Relaxed crystal structures

H2TeO4 (P21/c), relaxed in r2SCAN+rVV10:
{"group": "P2_1/c", "cell": {"a": 5.638, "b": 4.882, "c": 5.258, "beta": 116.99}, "sites": [["Te", "2a", 0, 0, 0], ["O", "4e", 0.1035, 0.3179, 0.2414], ["O", "4e", 0.3579, 0.8745, 0.1993], ["H", "4e", 0.478, 0.0336, 0.2466]]}

GeH2TeO6 (P1), relaxed in r2SCAN+rVV10:
{"group": "P1", "cell": {"a": 5.067, "b": 5.147, "c": 4.96, "alpha": 69.79, "beta": 110.8, "gamma": 120.55}, "sites": [["Ge", "1a", 0.3333, 0.6667, 0], ["Te", "1a", 0.6192, 0.2945, 0.0209], ["O", "1a", 0.3913, -0.0921, 0.2427], ["O", "1a", 0.0406, 0.314, 0.2461], ["O", "1a", 0.6629, 0.5584, 0.2406], ["O", "1a", 0.5598, 0.0456, 0.7794], ["O", "1a", 0.9222, 0.6516, 0.7782], ["O", "1a", 0.2885, 0.4092, 0.7809], ["H", "1a", 0.1104, 0.3377, 0.4585], ["H", "1a", 0.849, 0.6305, 0.5656]]}

LiHTeO4 (Pc), relaxed in r2SCAN+rVV10:
{"group": "Pc", "cell": {"a": 4.761, "b": 6.121, "c": 5.165, "beta": 100.63}, "sites": [["Te", "2a", 0.99, 0.1299, 0.75], ["Li", "2a", 0.9546, 0.6089, 0.7308], ["O", "2a", 0.2101, 0.1018, 0.1064], ["O", "2a", 0.7818, 0.8877, 0.8882], ["O", "2a", 0.2254, 0.3549, 0.6454], ["O", "2a", 0.7595, 0.3466, 0.8466], ["H", "2a", 0.4394, 0.3437, 0.7225]]}

PdH2TeO6 (P1), relaxed in r2SCAN+rVV10:
{"group": "P1", "cell": {"a": 5.199, "b": 5.223, "c": 5, "alpha": 67.86, "beta": 112.58, "gamma": 120.72}, "sites": [["Pd", "1a", 0.3333, 0.6667, 0.005], ["Te", "1a", 0.6339, 0.3089, 0.0174], ["O", "1a", 0.4115, 0.9286, 0.2516], ["O", "1a", 0.042, 0.2977, 0.2526], ["O", "1a", 0.6953, 0.5774, 0.2367], ["O", "1a", 0.5826, 0.0652, 0.7799], ["O", "1a", 0.9234, 0.6822, 0.7732], ["O", "1a", 0.2957, 0.4051, 0.7717], ["H", "1a", 0.1214, 0.3362, 0.4624], ["H", "1a", 0.8635, 0.6544, 0.5654]]}

PdTeO3 (P21/m), relaxed in optB88-vdW:
{"group": "P2_1/m", "cell": {"a": 3.891, "b": 6.411, "c": 6.289, "beta": 100.57}, "sites": [["Pd", "2a", 0, 0, 0], ["Te", "2e", 0.6305, 0.25, 0.3636], ["O", "2e", 0.7079, 0.25, 0.0574], ["O", "4f", 0.2915, 0.0285, 0.3028]]}

Pd2(SeO3)(TeO3) (Pm), relaxed in r2SCAN+rVV10:
{"group": "Pm", "cell": {"a": 3.862, "b": 6.282, "c": 6.355, "beta": 100.83}, "sites": [["Pd", "2c", 0, 0.2504, 0], ["Te", "1a", 0.6231, 0, 0.3547], ["O", "1a", 0.7114, 0, 0.0613], ["O", "2c", 0.2995, 0.2245, 0.2933], ["Se", "1b", 0.3983, 0.5, 0.6731], ["O", "1b", 0.2963, 0.5, 0.9385], ["O", "2c", 0.6754, 0.2862, 0.7112]]}

TeSeO4 (P21), relaxed in optB88-vdW:
{"group": "P2_1", "cell": {"a": 4.647, "b": 5.187, "c": 7.275, "beta": 90.27}, "sites": [["Te", "2a", 0.2229, 0.527, 0.13], ["Se", "2a", 0.7352, 0.9301, 0.3732], ["O", "2a", 0.9127, 0.2488, 0.0645], ["O", "2a", 0.9595, 0.6293, 0.3239], ["O", "2a", 0.4853, 0.8771, 0.1964], ["O", "2a", 0.5951, 0.8022, 0.5657]]}

Sn2TeSe (Pmc21), relaxed in optB88-vdW:
{"group": "Pmc2_1", "cell": {"a": 4.351, "b": 4.699, "c": 12.102}, "sites": [["Sn", "2a", 0, 0.8869, 0.125], ["Te", "2a", 0, 0.7632, 0.3705], ["Sn", "2b", 0.5, 0.3207, 0.3821], ["Se", "2b", 0.5, 0.272, 0.1545]]}

Sn2TeSe (Pmc21), relaxed in r2SCAN:
{"group": "Pmc2_1", "cell": {"a": 4.274, "b": 4.848, "c": 12.035}, "sites": [["Sn", "2a", 0, 0.8976, 0.125], ["Te", "2a", 0, 0.754, 0.3677], ["Sn", "2b", 0.5, 0.3337, 0.3838], ["Se", "2b", 0.5, 0.2599, 0.1587]]}
